Relaxed point defects in Cs3Ta2As4O12Cl (C2/m)

Each is one defect in a periodic cell, named by the atoms that it adds and removes. Nearby atoms may have rearranged, and its site needn't be the most stable one. Unless it was free, the lattice is the bulk crystal's, which may come from another functional.

Ge in place of one As atom (As11Cl3Cs9GeO36Ta6, charge -1), loosely relaxed in r2SCAN:
66
Lattice="-1.3943 5.5682 7.7772 8.6853 -2.7841 8.1618 10.0796 8.3523 0.3846" pbc="T T T"
As 6.913 5.573 0.517
O 2.701 1.355 1.015
O 4.905 1.413 2.767
O 4.893 4.164 2.76
As 5.974 2.798 2.916
Cs 1.427 2.784 3.43
O 2.636 -0.004 3.47
Cs 11.536 5.574 3.858
Cl 9.381 2.802 4.272
O 6.033 2.806 4.72
Cs 7.22 5.6 4.738
O 6.04 8.343 4.729
Cl 9.408 8.34 4.861
As 2.733 5.602 5.256
O 3.806 1.367 5.399
O 3.707 4.138 5.397
O 3.935 6.86 5.366
As 12.788 8.351 5.652
O 13.877 6.978 5.788
Ta 4.801 2.787 6.274
Ta 4.79 8.346 6.331
Ta 14.89 5.565 6.66
O 5.946 1.372 7.173
O 5.905 4.222 7.163
O 5.95 6.957 7.274
O 5.946 9.747 7.258
O 16.021 6.982 7.565
O 3.393 8.35 7.59
Cs 8.91 2.75 7.777
O 3.505 2.773 7.776
As 11.828 5.586 8.052
O 13.578 5.577 8.149
As 11.831 11.118 8.065
O 3.777 5.58 8.184
As 5.568 0.004 8.269
As 5.527 5.557 8.301
Cs 8.658 8.365 8.254
O 13.849 2.763 8.544
O 13.896 8.362 8.565
O 1.353 4.131 8.76
O 11.419 4.225 9.129
O 11.444 6.949 9.142
O 11.382 1.435 9.168
O 11.451 9.756 9.155
Ta 2.432 5.61 9.651
Ta 12.51 2.757 10.024
Ta 12.585 8.338 10.067
O 3.499 4.162 10.543
As 4.578 2.801 10.692
O 13.59 4.195 10.885
O 13.626 6.942 10.904
O 13.598 9.753 10.937
As 14.684 5.537 11.106
O 11.33 2.801 11.621
Cs 10.092 5.561 11.598
O 11.342 8.339 11.606
Cl 7.984 2.774 12.118
Cs 5.801 5.568 12.457
Cs 15.897 8.318 12.882
O 14.718 11.124 12.887
As 11.427 8.315 13.415
O 12.608 7.038 13.511
O 12.41 9.768 13.556
O 14.593 9.697 15.328
Cs 7.556 2.813 15.524
Ge 10.229 5.572 15.743

Ge in place of one As atom (As11Cl3Cs9GeO36Ta6, charge +1), loosely relaxed in r2SCAN:
66
Lattice="-1.3943 5.5682 7.7772 8.6853 -2.7841 8.1618 10.0796 8.3523 0.3846" pbc="T T T"
As 6.991 5.602 0.463
O 4.995 4.179 2.748
O 4.569 1.455 2.755
As 5.843 2.652 2.893
O 2.386 0.018 3.214
Cs 1.427 2.868 3.333
Cs 11.523 5.497 3.841
Cl 9.356 2.809 4.456
O 5.894 2.652 4.698
Cs 7.139 5.468 4.689
O 6.161 8.335 4.724
As 2.738 5.625 5.212
Ge 12.844 8.363 5.322
O 3.789 4.246 5.411
O 3.86 6.966 5.366
O 3.453 1.503 5.463
O 13.558 6.878 5.835
Cl 10.727 8.332 5.999
Ta 4.734 2.784 6.286
Ta 4.893 8.354 6.27
Ta 14.83 5.575 6.649
O 5.843 1.351 7.121
O 5.898 4.167 7.177
O 5.966 6.91 7.208
O 6.003 9.761 7.208
O 15.943 7.015 7.487
O 3.545 8.337 7.731
O 3.449 2.82 7.789
As 11.777 11.058 8.01
Cs 8.761 2.801 8.072
As 11.832 5.57 8.072
As 5.514 -0.005 8.234
O 13.589 5.553 8.18
As 5.598 5.537 8.286
O 3.836 5.573 8.256
O 13.926 2.782 8.535
O 1.302 6.977 8.501
O 1.242 4.18 8.562
O 13.843 8.347 8.562
Cs 8.462 8.347 8.762
O 11.517 1.361 9.13
O 11.472 4.182 9.153
O 11.459 6.91 9.198
O 11.447 9.78 9.219
Ta 2.345 5.567 9.492
Ta 12.623 2.797 10.028
Ta 12.574 8.336 10.067
O 3.177 4.127 10.534
As 4.44 2.904 10.65
O 13.674 4.192 10.909
O 13.662 6.95 10.943
O 13.638 9.737 10.94
As 14.74 5.575 11.076
O 11.394 2.799 11.581
Cs 10.117 5.55 11.595
O 11.347 8.308 11.625
Cl 7.958 2.767 11.799
Cs 5.952 5.579 12.514
Cs 15.818 8.438 12.801
O 14.609 11.272 12.839
As 11.424 8.296 13.423
O 12.595 6.989 13.554
O 12.439 9.718 13.552
Cs 7.537 2.756 15.25
O 14.609 9.74 15.267
As 10.484 5.642 15.721

Ge in place of one As atom (As11Cl3Cs9GeO36Ta6, atomic moments summing to 0.8 μB), loosely relaxed in r2SCAN:
66
Lattice="-1.3943 5.5682 7.7772 8.6853 -2.7841 8.1618 10.0796 8.3523 0.3846" pbc="T T T"
As 6.976 5.6 0.47
O 2.692 1.4 0.824
O 4.99 4.204 2.747
O 4.67 1.472 2.763
As 5.902 2.713 2.895
O 2.481 0.001 3.33
Cs 1.451 2.806 3.397
Cs 11.531 5.537 3.856
Cl 9.386 2.772 4.415
O 5.972 2.734 4.696
Cs 7.24 5.526 4.746
O 6.096 8.32 4.731
As 2.709 5.6 5.213
O 3.609 1.48 5.408
O 3.793 4.247 5.401
O 3.78 6.977 5.381
Cl 9.758 8.383 5.396
Ge 12.709 8.352 5.541
O 13.737 6.898 5.782
Ta 4.749 2.773 6.258
Ta 4.852 8.344 6.286
Ta 14.863 5.591 6.625
O 5.893 1.363 7.132
O 5.904 4.182 7.194
O 5.92 6.912 7.203
O 5.958 9.753 7.204
O 16.006 7.001 7.511
O 3.47 2.817 7.777
O 3.51 8.342 7.75
As 11.8 11.087 8.035
As 11.853 5.58 8.054
As 5.551 -0.002 8.234
Cs 8.674 2.797 8.163
O 13.607 5.551 8.159
As 5.55 5.536 8.295
O 3.8 5.57 8.259
O 13.904 2.794 8.54
O 13.878 8.342 8.549
O 1.274 4.166 8.64
Cs 8.538 8.341 8.59
O 11.484 1.36 9.143
O 11.462 4.192 9.122
O 11.484 6.921 9.179
O 11.47 9.774 9.205
Ta 2.362 5.563 9.623
Ta 12.598 2.793 10.024
Ta 12.601 8.345 10.062
O 3.298 4.117 10.548
As 4.528 2.864 10.662
O 13.618 4.207 10.91
O 13.674 6.953 10.936
O 13.681 9.726 10.927
As 14.721 5.555 11.09
O 11.368 2.794 11.578
Cs 10.159 5.572 11.596
O 11.37 8.329 11.611
Cl 7.983 2.788 11.79
Cs 5.89 5.594 12.473
Cs 15.893 8.356 12.847
O 14.712 11.201 12.848
As 11.427 8.326 13.413
O 12.487 9.712 13.542
O 12.537 6.974 13.555
Cs 7.556 2.751 15.26
O 14.638 9.721 15.292
As 10.447 5.6 15.774
